Relaxed surfaces of Ba2Ta15O32 (R-3)

Miller indices refer to the conventional cell with roughly a = 7.8 Å, c = 35.4 Å. A slab's termination, or an adsorbate's site, needn't be the most stable one. Unless it was free, the lattice is the bulk crystal's, which may come from another functional.

A (2-1-16) slab (8 Ba, 128 O and 60 Ta atoms), relaxed in r2SCAN:
196
Lattice="13.5102 0 0 4.5034 14.2022 0 0 0 29.3184" pbc="T T F"
O 8.979 8.67 8.023
O 7.69 6.192 8.203
O 12.08 9.134 8.383
O 11.945 11.783 8.51
O 14.733 11.898 8.51
O 11.129 3.419 8.583
O 4.922 1.363 8.737
O 10.898 6.67 8.794
Ta 13.407 10.508 8.818
O 9.799 0.484 8.887
O 14.737 9.121 8.943
Ta 7.506 7.784 8.965
O 3.992 12.583 8.993
Ta 10.475 8.382 9.198
O 4.009 9.691 9.19
Ta 15.601 13.477 9.244
O 13.92 3.546 9.282
O 6.831 9.876 9.336
O 12.484 0.84 9.401
O 1.989 1.408 9.574
Ba 13.482 6.458 9.599
O 3.123 4.402 9.657
Ta 5.319 11.183 9.692
O 9.476 12.963 9.681
Ta 5.315 13.938 9.738
Ta 12.212 2.817 9.835
O 5.704 4.344 9.834
O 2.99 7.024 9.817
Ba 9.306 4.855 9.878
O 5.761 7.191 9.865
O 9.974 10.376 9.936
Ta 7.999 11.489 9.85
Ta 3.699 0.394 9.971
Ta 5.844 2.443 9.952
Ta 4.486 5.816 10.197
Ta 16.234 8.894 10.22
Ta 11.053 11.971 10.166
O 8.684 7.629 10.369
Ta 1.957 3.253 10.543
O 12.935 10.66 10.617
O 7.604 2.109 10.692
O 12.257 13.437 10.718
Ta 9.145 0.757 10.993
O 11.948 4.53 10.965
O 11.355 8.058 11.016
O 10.617 2.221 11.088
O 15.206 13.456 11.053
O 15.729 10.637 11.235
O 14.743 4.987 11.513
O 14.556 8.353 11.47
O 13.642 2.697 11.675
O 5.134 11.078 11.652
Ta 6.591 12.716 11.722
O 4.915 14.008 11.655
O 8.066 11.211 11.819
O 3.799 8.753 11.944
O 3.363 0.032 11.956
O 4.416 5.76 12.025
Ta 4.479 1.665 12.211
O 10.761 11.801 12.19
O 2.836 2.906 12.282
Ta 14.013 10.012 12.276
Ta 13.154 4.369 12.489
O 7.112 5.776 12.624
O 6.098 0.533 12.724
Ba 6.678 8.524 12.654
O 12.706 6.363 12.832
Ta 12.15 13.443 12.804
O 5.71 3.249 12.875
O 9.903 6.344 12.887
Ta 11.357 7.701 12.859
Ta 3.568 10.479 12.899
O 13.65 11.904 12.93
Ta 7.526 2.003 12.988
O 9.734 9.072 12.965
Ta 10.3 2.141 13.109
O 8.809 3.676 13.123
Ta 14.929 13.534 13.101
O 12.596 9.231 13.232
O 11.875 0.848 13.289
Ta 9.466 10.843 13.346
O 16.824 12.386 13.277
Ba 2.239 6.83 13.503
Ta 5.533 4.995 13.57
Ta 4.489 14.046 13.619
O 15.352 9.907 13.69
O 11.71 3.753 13.752
Ta 8.591 5.516 13.917
O 6.088 12.774 13.866
O 1.092 1.347 14.064
O 14.385 4.322 14.154
O 3.953 1.58 14.339
O 8.972 12.783 14.297
Ta 2.428 2.886 14.369
O 3.805 4.512 14.442
O 5.189 6.851 14.401
O 4.598 9.999 14.362
O 7.798 10.524 14.436
Ta 8.831 0.606 14.95
O 7.963 7.171 14.883
O 10.573 10.843 14.918
O 11.957 13.182 14.877
O 7.306 1.912 14.979
O 6.79 4.911 15.021
O 11.163 7.696 14.957
O 14.887 13.372 15.165
O 10.166 2.145 15.255
Ta 7.17 12.178 15.401
O 9.674 4.92 15.453
O 13.92 7.788 15.628
O 17.562 13.942 15.566
Ta 11.273 3.648 15.699
Ta 10.229 12.699 15.749
Ba 13.523 10.865 15.816
O 12.894 2.644 16.03
O 12.448 5.309 16.041
Ta 6.296 6.851 15.973
O 3.166 8.464 16.086
Ta 0.958 1.351 16.209
Ta 14.343 4.161 16.217
O 6.953 14.019 16.196
Ta 3.733 1.489 16.33
O 5.548 0.244 16.443
O 2.112 5.79 16.389
Ta 12.194 7.215 16.42
O 6.028 8.622 16.353
O 5.859 11.351 16.431
Ta 3.612 4.252 16.514
Ta 4.405 9.993 16.459
O 16.566 11.332 16.487
O 5.16 2.959 16.594
Ba 9.084 9.171 16.665
O 8.649 11.918 16.695
Ta 16.118 13.326 16.829
O 8.423 0.586 17.036
Ta 15.259 7.683 17.043
Ta 6.78 1.828 17.107
O 5.001 5.894 17.128
O 11.346 11.934 17.293
O 7.895 3.461 17.363
O 11.963 8.941 17.374
O 7.696 6.484 17.499
O 11.127 0.795 17.643
Ta 9.171 4.978 17.596
O 10.847 3.687 17.664
O 10.628 6.616 17.666
O 14.716 9.342 17.848
O 14.529 12.707 17.805
O 13.543 7.058 18.083
O 0.641 1.271 18.23
Ta 2.114 2.735 18.326
O 14.066 4.238 18.265
O 4.407 9.637 18.302
O 17.325 13.165 18.354
O 3.655 1.383 18.627
O 3.505 4.257 18.601
O 2.827 7.034 18.701
Ta 9.301 0.239 18.776
O 7.078 10.066 18.95
Ta 13.038 8.8 19.099
Ta 11.276 11.879 19.121
Ta 4.708 5.723 19.153
Ta 7.56 3.099 19.347
Ta 5.414 1.049 19.366
O 5.787 7.318 19.383
Ba 6.456 12.84 19.44
Ta 12.557 0.675 19.483
Ta 7.763 6.205 19.468
O 10.001 10.503 19.453
O 12.772 10.67 19.502
O 10.058 13.35 19.484
Ta 10.447 3.756 19.581
O 6.286 4.731 19.637
Ta 10.443 6.512 19.626
O 9.269 2.084 19.744
Ba 15.79 11.236 19.72
O 12.639 13.292 19.661
O 12.284 2.652 19.917
O 8.931 7.818 19.983
O 15.352 14.148 20.036
Ta 13.671 4.218 20.074
O 11.752 8.003 20.129
Ta 5.287 9.313 20.12
O 11.77 5.112 20.325
O 1.46 3.009 20.432
O 14.535 8.573 20.376
Ta 8.256 9.91 20.353
Ta 2.355 7.186 20.5
O 4.863 11.025 20.525
O 6.336 2.129 20.581
O 0.129 0.074 20.736
O 14.539 5.796 20.809
O 3.817 5.912 20.808
O 3.682 8.56 20.935
O 8.072 11.502 21.115
O 6.783 9.025 21.295

A (10-14) slab (4 Ba, 64 O and 30 Ta atoms), relaxed in r2SCAN with the first 42 atoms held:
98
Lattice="7.8001 0 0 0 14.8991 0 0 0 28.3789" pbc="T T F"
O 1.033 3.23 11.869
O 0.756 0.341 11.97
Ta 0.656 7.809 11.958
Ta 2.594 10.97 12.197
O 1.633 12.606 12.238
Ta 1.584 5.192 12.321
O 5.111 6.703 12.398
O 5.493 1.312 12.741
O 6.081 3.948 12.815
O 1.156 9.788 12.792
O 2.325 7.084 12.9
Ta 6.872 5.878 13.225
Ta 4.373 2.922 13.256
O 6.923 13.397 13.281
O 2.759 1.785 13.364
O 3.446 4.638 13.365
O 6.19 10.263 13.419
O 7.436 7.76 13.808
Ta 3.9 6.587 13.891
Ba 3.9 14.06 13.873
O 3.214 11.082 14.138
O 0.686 5.03 14.24
Ba 0 2.052 14.506
Ta 0 9.525 14.488
O 4.264 8.352 14.571
O 5.51 5.849 14.96
O 0.454 11.474 15.014
O 1.141 14.327 15.015
O 4.777 2.715 15.098
Ta 7.327 13.19 15.123
Ta 4.828 10.234 15.154
O 1.575 9.028 15.479
O 2.744 6.324 15.586
O 5.619 12.164 15.564
O 6.207 14.8 15.638
O 6.589 9.409 15.981
O 2.267 3.506 16.141
Ta 2.316 10.92 16.058
Ta 1.306 5.142 16.181
O 3.144 0.872 16.409
Ta 3.244 8.303 16.421
O 2.867 12.882 16.51
O 2.699 5.754 7.932
O 2.639 9.461 7.941
Ba 0.009 9.656 8.73
O 7.222 7.154 8.861
O 0.418 4.287 9.226
Ta 3.871 5.781 9.285
O 4.416 7.568 9.577
Ta 3.333 9.304 9.561
O 5.073 10.248 9.623
Ta 0.91 6.105 9.671
O 5.529 4.989 9.903
O 6.324 2.312 10.13
O 1.777 8.088 10.22
O 2.206 10.739 10.312
O 3.363 0.554 10.352
Ta 6.28 6.871 10.643
O 2.726 5.375 10.66
O 6.311 14.41 10.711
Ta 5.224 1.094 10.849
Ta 7.173 4.198 10.86
O 7.083 11.762 10.948
O 6.816 8.838 11.155
O 3.875 2.734 11.343
Ta 2.16 1.572 11.512
Ta 5.591 10.518 11.531
Ta 7.715 13.425 11.643
O 3.928 9.481 11.792
O 4.387 11.97 11.95
O 7.314 4.142 16.428
O 7.772 6.631 16.587
Ta 3.985 2.687 16.736
Ta 6.109 5.594 16.848
Ta 1.74 14.54 16.866
O 0.025 13.378 17.036
O 4.884 7.274 17.224
O 4.617 4.35 17.431
Ta 6.477 0.119 17.53
Ta 4.527 11.914 17.519
O 5.39 1.702 17.668
Ta 5.42 9.241 17.736
O 1.174 10.737 17.719
O 0.538 0.659 18.027
O 1.694 5.373 18.067
O 2.123 8.024 18.159
O 5.376 13.8 18.249
O 6.171 11.123 18.476
Ta 2.99 10.007 18.708
O 6.627 5.864 18.756
Ta 0.567 6.808 18.818
O 7.284 8.544 18.802
Ta 0.029 10.331 19.094
O 3.482 11.825 19.153
O 4.478 8.958 19.518
Ba 3.891 6.456 19.649
O 1.261 6.651 20.438
O 1.201 10.358 20.447

A (10-11) slab (4 Ba, 64 O and 30 Ta atoms), relaxed in r2SCAN with the first 44 atoms held:
98
Lattice="7.8001 0 0 -3.9001 12.0801 0 0 0 30.3573" pbc="T T F"
Ta 4.556 6.813 12.135
Ta 2.972 4.52 12.41
O 0.877 0.853 12.677
O -1.575 5.744 12.656
O 0 8.315 12.666
O 4.586 3.308 12.941
Ta 1.78 9.384 12.952
O 3.144 10.7 13.03
Ta 0 4.858 13.321
O 3.536 5.945 13.77
O 5.056 8.213 13.764
Ta -1.306 9.536 13.758
O 0.452 10.542 13.85
O 1.61 3.721 13.95
O 6.167 1.097 13.964
Ta 0 0 14.243
O 2.29 8.36 14.537
O -2.267 10.983 14.523
O 3.448 1.538 14.636
Ta 5.206 2.544 14.729
O -1.156 3.867 14.722
O 0.364 6.135 14.716
Ta 3.9 7.222 15.165
O 0.756 1.381 15.457
Ta 2.121 2.697 15.534
O -0.686 8.772 15.546
O 3.9 3.766 15.821
O 5.475 6.336 15.831
O 3.023 11.227 15.809
Ta 0.928 7.561 16.076
Ta -0.656 5.267 16.351
O 2.689 6.453 16.45
O 4.354 8.733 16.504
O 5.493 1.906 16.579
Ba 0 11.557 16.634
O 1.033 4.012 16.653
Ta -1.584 7.772 17.192
O 2.759 2.052 17.347
O 1.719 9.106 17.303
Ta 3.427 10.221 17.366
Ta 4.373 3.118 17.757
O 6.081 4.233 17.82
O -2.759 11.287 17.776
Ta 1.584 5.567 17.931
O -1.369 6.809 7.716
O 4.276 4.895 8.181
Ta -0.08 6.172 8.826
O 1.57 5.167 9.009
O 3.31 7.63 9.076
Ta 4.778 6.394 9.25
O -1.164 10.064 9.307
Ta 3.238 4.084 9.648
O -1.184 5.168 9.872
O 0.529 7.618 9.871
O 1.622 0.769 10.027
O 4.79 2.893 10.078
Ba 4.044 10.483 10.071
Ta 2.355 6.571 10.536
O 6.752 0.834 10.63
O -2.12 7.78 10.699
Ta -0.561 9.128 10.687
Ta 0.486 1.728 11.097
O 2.131 3.121 11.138
O 1.131 10.071 11.144
Ta 5.481 4.253 11.296
Ba 4.093 0.666 11.353
O 2.902 8.073 11.876
O -0.464 3.399 11.99
O 1.209 5.67 12.044
O -1.67 10.187 11.963
Ba -0.076 1.847 18.157
O -1.041 9.312 18.618
O 2.346 11.551 18.573
O 3.4 4.555 18.681
O 5.094 6.846 18.779
Ta 0.651 8.044 18.935
Ta -0.914 5.822 19.106
O 3.897 9.558 19.186
O 4.74 2.074 19.256
O 2.361 7.015 19.329
O 0.761 4.548 19.528
Ta -2.114 10.719 19.509
Ta 3.799 5.922 19.926
O -0.826 11.983 19.864
Ta 2.587 10.813 20.305
O -0.302 7.132 20.393
O 1.445 9.418 20.392
O -0.321 2.602 20.678
O 5.433 4.954 20.767
O -3.369 11.168 20.939
Ta 4.256 1.443 21.049
O 5.502 0.033 21.334
O 2.483 2.313 21.277
Ta 1.313 3.784 21.253
O 2.683 5.148 21.343
Ta 6.143 3.481 21.751
O 0.087 4.086 22.638
O 4.872 2.46 22.657

A (10-11) slab (6 Ba, 96 O and 45 Ta atoms), relaxed in r2SCAN with the first 48 atoms held:
147
Lattice="7.8001 0 0 -3.9001 12.0801 0 0 0 36.994" pbc="T T F"
O 0.756 1.381 15.457
Ta 2.121 2.697 15.534
O -0.686 8.772 15.546
O 3.9 3.766 15.821
O 5.475 6.336 15.831
O 3.023 11.227 15.809
Ta 0.928 7.561 16.076
Ta -0.656 5.267 16.351
O 2.689 6.453 16.45
O 4.354 8.733 16.504
O 5.493 1.906 16.579
Ba 0 11.557 16.634
O 1.033 4.012 16.653
Ta -1.584 7.772 17.192
O 2.759 2.052 17.347
O 1.719 9.106 17.303
Ta 3.427 10.221 17.366
Ta 4.373 3.118 17.757
O 6.081 4.233 17.82
O -2.759 11.287 17.776
Ta 1.584 5.567 17.931
Ba 0 1.783 18.489
O -1.033 9.327 18.47
O 2.307 11.433 18.544
O 3.446 4.607 18.619
O 5.111 6.886 18.673
Ta 0.656 8.072 18.772
Ta -0.928 5.779 19.047
O 4.777 2.112 19.314
O 2.325 7.004 19.292
O 3.9 9.574 19.302
O 0.686 4.567 19.577
Ta -2.121 10.643 19.589
O -0.756 11.959 19.666
Ta 3.9 6.117 19.958
O -0.364 7.204 20.407
O 1.156 9.472 20.401
Ta 2.594 10.795 20.394
O -3.448 11.802 20.487
O 2.267 2.356 20.6
O 5.51 4.98 20.586
Ta 3.9 1.259 20.88
O 5.533 0.162 21.159
O -1.61 9.619 21.173
O -0.452 2.797 21.273
Ta 1.306 3.803 21.365
O 2.744 5.126 21.359
O 4.264 7.395 21.353
O -1.288 6.779 7.683
O 4.283 4.89 8.093
Ta -0.035 6.188 8.843
O 1.615 5.204 8.979
O 3.384 7.631 9.052
Ta 4.825 6.333 9.234
O -1.158 10.049 9.255
Ta 3.296 4.091 9.588
O -1.156 5.181 9.883
O 0.577 7.664 9.864
O 4.788 2.856 10.066
Ba 4.049 10.459 10.063
O 1.742 0.658 10.187
Ta 2.416 6.61 10.494
Ta -0.56 9.151 10.646
O 6.872 0.807 10.69
O -2.06 7.801 10.695
O 2.104 3.145 11.083
O 1.138 10.096 11.142
Ta 0.614 1.668 11.199
Ta 5.458 4.263 11.273
Ba 4.231 0.697 11.445
O 2.946 8.106 11.865
O -0.46 3.363 11.987
O 1.196 5.706 11.982
O -1.637 10.2 11.959
Ta 4.63 6.834 12.1
Ta 2.931 4.55 12.344
O -1.571 5.737 12.673
O 0.038 8.364 12.731
O 1.004 0.865 12.842
O 4.546 3.316 12.928
Ta 1.749 9.375 12.914
O 3.141 10.725 13.034
Ta 0.011 4.816 13.222
O 3.53 5.948 13.743
O 5.093 8.209 13.792
Ta -1.258 9.585 13.76
O 1.623 3.733 13.948
O 0.479 10.55 13.918
O 6.193 1.118 13.971
Ta -3.879 12.051 14.239
O 2.297 8.354 14.545
O -2.27 10.958 14.615
O 3.455 1.55 14.681
Ta 5.21 2.548 14.695
O -1.173 3.891 14.737
O 0.355 6.097 14.758
Ta 3.902 7.231 15.09
Ta 0.012 8.479 21.782
O 4.651 2.666 22.071
Ta 6.028 3.966 22.139
O 3.188 10.046 22.258
O 3.079 0.445 22.492
O 0.028 5.005 22.462
O 1.555 7.61 22.532
Ta 4.794 8.83 22.765
Ta 3.23 6.526 23.016
Ba 0.012 0.707 23.12
O -1.222 7.76 23.091
O 0.504 10 23.142
O 1.591 3.052 23.189
O 4.936 5.282 23.253
O 6.623 3.279 23.951
Ta 2.322 8.979 23.961
O -2.197 10.411 23.956
Ta -0.527 11.353 23.992
Ta 0.513 4.23 24.34
O 5.12 0.585 24.488
O 2.184 5.401 24.463
Ta 5.493 6.818 24.546
Ba 3.879 3.054 24.776
O 2.37 0.698 25.225
O -0.482 5.749 25.235
O 2.881 10.51 25.371
O 1.229 8.04 25.495
Ta 4.563 9.222 25.673
Ta 3.014 6.979 25.767
O 0.049 10.788 25.772
O 0.813 3.253 25.896
O -1.5 8.196 25.981
O 4.709 5.727 26.14
Ta 1.832 11.981 26.121
Ta -0.088 7.042 26.545
O 7.052 1.105 26.562
Ta -1.283 12.05 26.943
O -2.383 10.615 27.047
O 3.653 8.271 27.091
O 3.596 3.788 27.299
O 1.55 6.12 27.404
O 4.458 0.343 27.532
Ta 0.366 2.621 27.697
O 6.391 3.48 27.932
Ta 5.228 4.953 27.877
O 1.639 1.231 28.006
O -1.185 6.301 27.98
Ta 2.263 4.657 28.392
O 0.987 3.653 29.302
O 4.009 5.258 29.269

A (2-1-16) slab (8 Ba, 128 O and 60 Ta atoms), relaxed in r2SCAN with the first 76 atoms held:
196
Lattice="13.5102 0 0 4.5034 14.2022 0 0 0 28.6093" pbc="T T F"
O 6.35 1.843 11.983
Ta 4.503 5.786 12.132
O 7.153 9.984 12.133
Ba 6.755 12.862 12.148
Ta 13.029 8.883 12.226
Ta 12.559 0.588 12.444
O 6.112 4.755 12.374
O 5.695 7.452 12.419
Ta 7.714 3.487 12.532
O 9.207 1.975 12.58
Ta 7.556 6.282 12.59
O 9.879 10.634 12.563
O 12.708 10.701 12.664
Ta 11.258 12.06 12.675
O 9.809 13.42 12.686
Ta 10.457 3.636 12.76
Ta 10.3 6.432 12.818
O 8.806 7.943 12.77
O 12.638 13.486 12.788
O 12.318 2.466 12.931
Ta 5.454 9.33 12.906
O 11.902 5.164 12.976
Ta 4.984 1.036 13.124
Ta 13.51 4.132 13.218
Ba 15.762 11.258 13.202
O 15.364 14.136 13.217
O 11.664 8.075 13.367
O 1.597 2.851 13.517
Ta 8.537 9.787 13.602
O 14.63 5.629 13.684
O 14.374 8.574 13.73
O 5.176 11.107 13.842
O 0.07 0.047 13.949
O 4.014 5.819 13.994
Ta 2.409 7.194 13.978
O 3.84 8.765 14.02
O 4.503 2.846 14.064
O 3.323 0.574 14.191
O 7.936 11.486 14.418
O 6.755 9.214 14.545
O 7.418 3.295 14.589
Ta 8.849 4.866 14.631
O 7.244 6.241 14.615
O 11.188 12.013 14.661
O 6.082 0.953 14.767
O 10.395 3.486 14.879
O 10.139 6.431 14.925
Ta 2.722 2.273 15.007
O 9.662 9.209 15.092
O 13.105 3.985 15.242
Ba 9.007 0.802 15.407
Ta 11.258 7.928 15.391
O 13.908 12.126 15.392
Ta 6.274 11.025 15.485
O 12.867 6.897 15.633
Ta 5.804 2.73 15.703
O 12.45 9.594 15.679
O 2.452 4.117 15.839
Ta 14.469 5.628 15.791
Ta 14.312 8.424 15.849
O 16.634 12.776 15.822
Ta 0 0 15.934
O 12.061 1.36 15.945
O 5.953 12.843 15.923
O 1.38 1.426 16.047
Ta 3.702 5.778 16.019
O 15.561 10.085 16.029
Ta 3.545 8.574 16.077
O 5.563 4.608 16.19
O 5.147 7.306 16.235
Ta 12.21 11.472 16.166
Ta 11.739 3.178 16.383
O 4.105 2.076 16.476
Ta 6.755 6.274 16.478
Ba 9.007 13.4 16.461
O 4.908 10.217 16.627
O 7.525 7.069 7.748
O 4.983 5.379 8.029
O 2.375 0.593 8.102
O 12.19 13.4 8.137
O 7.493 1.905 8.2
O 10.261 2.125 8.152
O 11.079 7.753 8.227
O 10.703 11.058 8.249
Ta 8.968 0.695 8.426
O 4.686 13.487 8.548
O 15.02 13.669 8.5
O 9.825 4.851 8.59
Ta 6.659 12.858 8.622
O 13.082 2.676 8.684
Ta 6.16 6.634 8.833
Ba 8.979 8.981 8.801
Ta 11.159 3.674 8.915
O 13.842 7.905 8.918
O 8.522 12.502 8.916
O 12.521 5.224 9.025
O 5.546 8.459 8.999
Ta 10.551 12.689 9.001
O 5.912 11.137 9.086
Ba 13.664 10.779 9.173
O 16.668 11.379 9.213
O 2.945 8.693 9.293
O 5.453 0.475 9.42
Ta 0.753 1.172 9.373
Ta 3.555 1.671 9.373
Ta 14.397 4.076 9.385
Ta 3.647 4.457 9.445
O 2.046 5.808 9.482
Ta 12.136 7.186 9.534
Ta 4.4 9.94 9.54
O 5.174 3.146 9.696
Ta 16.544 13.331 9.689
Ta 6.617 2.026 9.933
O 8.492 0.768 10.239
O 4.794 6.121 10.313
Ta 15.226 7.611 10.315
O 7.861 3.484 10.44
O 7.523 6.329 10.408
O 11.964 8.937 10.607
O 10.773 3.595 10.724
Ta 9.139 5.059 10.662
O 11.26 12.254 10.676
O 10.629 6.539 10.785
O 11.27 0.777 10.855
O 14.643 12.65 10.96
O 14.693 9.386 11.21
Ta 2.129 2.724 11.344
O 13.987 4.098 11.315
O 13.58 7.089 11.331
O 0.675 1.188 11.395
O 4.423 9.994 11.409
O 3.409 4.3 11.526
O 17.361 13.038 11.485
O 3.721 1.4 11.564
Ta 9.563 0.039 11.789
O 2.863 7.084 11.863
O 8.395 4.976 16.747
Ta 15.206 12.021 16.82
O 7.537 10.66 17.045
O 7.85 7.76 17.083
O 11.911 13.224 17.125
O 6.835 2.066 17.201
O 10.584 10.872 17.215
O 11.189 4.971 17.278
O 10.781 7.962 17.294
Ta 9.129 9.336 17.266
O 10.075 2.674 17.399
O 14.629 13.613 17.65
O 14.14 5.521 17.825
O 13.499 11.283 17.755
Ta 15.629 7.002 17.947
O 13.996 8.465 17.885
O 4.502 14.009 17.934
O 12.805 3.123 18.002
O 3.736 5.731 18.202
O 3.397 8.576 18.169
Ta 9.542 4.449 18.295
O 6.465 5.939 18.296
O 16.277 11.292 18.371
Ta 4.642 10.034 18.676
O 6.084 8.914 18.914
Ta 12.728 12.932 18.92
Ta 6.859 2.12 19.069
Ta 12.633 4.875 19.076
O 9.213 6.252 19.128
Ta 7.612 7.603 19.164
Ta 10.371 7.984 19.224
Ta 7.704 10.389 19.236
Ta 10.505 10.888 19.237
O 5.805 11.585 19.189
O 8.313 3.367 19.316
O 8.101 0.681 19.397
Ba 11.105 1.281 19.436
O 5.346 0.923 19.524
O 5.712 3.601 19.611
O 12.248 6.837 19.584
Ta 5.211 13.573 19.608
O 10.927 4.155 19.691
Ta 13.61 8.386 19.694
O 7.24 13.76 19.694
Ba 2.28 3.079 19.809
Ta 5.098 5.426 19.777
O 11.687 9.384 19.926
O 14.944 7.209 20.019
Ta 9.103 13.404 19.988
O 14.252 12.593 20.109
O 11.076 12.775 20.061
Ta 15.801 11.365 20.183
O 0.556 1.002 20.361
O 13.689 4.307 20.382
O 3.765 10.156 20.41
O 14.507 9.936 20.457
O 8.884 11.468 20.507
O 17.082 12.862 20.472
O 6.275 6.681 20.58
O 3.734 4.992 20.861
